Relaxed structures from a DFT study of the etch step (*NH)2(*O)SiF + H2O(g) → (*NH)(*O)SiF(OH) + *NH2 (H2O breaking the Si-N back bond; NH in place of two of the site's O neighbours) on α-cristobalite SiO2(101) with 4.9 single silanols per nm²

They can include metastable forms and reference structures, such as a clean host or a free molecule. Learned potentials proposed many of the starting structures, and made any amorphous part.

A slab (FH19N2O62Si32), relaxed in r2SCAN+rVV10 with the first 40 atoms held:
116
Lattice="12.8567 0 0 -2.0524 12.6918 0 0 0 22.5" pbc="T T F"
H 7.08 2.814 6
H 3.353 5.987 6
H -0.375 9.16 6
H 8.755 12.333 6
H 1.73 0.184 6.474
H 10.859 3.357 6.474
H 7.132 6.53 6.474
H 3.405 9.703 6.474
O 5.86 1.102 7.332
O 2.133 4.275 7.332
O 11.262 7.448 7.332
O 7.535 10.621 7.332
Si 6.589 2.542 7.355
Si 2.862 5.715 7.355
Si -0.866 8.888 7.355
Si 8.264 12.061 7.355
Si 2.254 0.294 7.843
O 9.266 0.518 7.774
Si 11.383 3.467 7.843
O 5.539 3.691 7.774
Si 7.656 6.64 7.843
O 1.812 6.864 7.774
Si 3.929 9.813 7.843
O 10.942 10.037 7.774
O 0 2.816 7.898
O 9.129 5.989 7.898
O 5.402 9.162 7.898
O 1.675 12.335 7.898
Si 5.232 0.017 8.345
O 2.383 1.84 8.29
Si 1.505 3.19 8.345
O 11.512 5.013 8.29
Si 10.634 6.363 8.345
O 7.785 8.186 8.29
Si 6.907 9.536 8.345
O 4.058 11.358 8.29
O 7.806 2.577 8.414
O 4.078 5.75 8.414
O 0.351 8.923 8.414
O 9.48 12.096 8.414
Si 9.099 1.716 8.848
Si 10.767 11.236 8.847
O 10.396 2.682 8.856
Si 5.379 4.89 8.855
O 6.68 5.848 8.864
Si 1.65 8.059 8.857
O 2.951 9.021 8.867
O -0.776 12.184 8.872
O 1.582 3.882 9.797
O 10.731 7.061 9.794
O 6.884 10.188 9.834
O 5.273 0.601 9.854
O 1.493 7.435 10.344
O 10.465 10.652 10.324
O 8.908 1.148 10.352
O 5.232 4.299 10.358
O 9.437 5.248 11.103
O 11.371 0.984 11.185
Si 10.146 6.69 11.239
O 5.703 8.347 11.248
Si 1.224 3.592 11.333
Si 6.365 9.818 11.314
Si 4.711 0.354 11.352
O 1.918 11.603 11.371
O 0.86 2.032 11.476
Si 9.862 1.348 11.651
O 3.698 1.571 11.687
O 9.062 7.799 11.673
O -0.274 10.127 11.726
Si 5.87 4.436 11.844
O 0.01 4.564 11.769
Si 11.104 10.747 11.803
O 7.371 3.856 11.926
Si 2.025 7.603 11.868
O 5.294 10.884 11.88
O 3.532 7.053 12.044
Si 12.654 1.053 12.169
O 9.773 2.876 12.175
Si 8.904 4.222 12.237
O 2.499 3.854 12.289
O 5.91 5.974 12.312
O 11.335 6.674 12.33
O 2.033 9.151 12.289
O 7.615 9.897 12.345
Si 1.175 10.512 12.32
O -1.624 12.27 12.313
Si 5.077 7.354 12.375
N 5.919 0.33 12.571
Si 3.596 2.763 12.783
Si -0.247 5.796 12.79
O 1.054 6.746 12.843
Si 8.868 8.967 12.769
O 10.179 9.906 12.836
O 5.013 3.534 12.879
N 9.604 0.391 13.018
H 6.12 1.207 13.035
H 7.651 12.078 12.969
Si 4.628 11.628 13.142
O 12.324 1.679 13.638
H 8.928 0.625 13.725
O 9.06 4.921 13.705
O 5.243 8.028 13.843
F 3.57 10.619 13.79
O 0.918 11.104 13.814
H 11.512 1.314 14.016
H 9.956 4.906 14.072
O -0.682 5.197 14.244
H 6.142 8.043 14.197
O 8.468 8.305 14.203
H 2.754 1.358 14.297
O 3.261 2.174 14.253
H 8.78 7.407 14.357
H 1.679 11.055 14.397
O 5.589 11.931 14.424
H -0.268 4.369 14.506
H 5.418 11.375 15.188
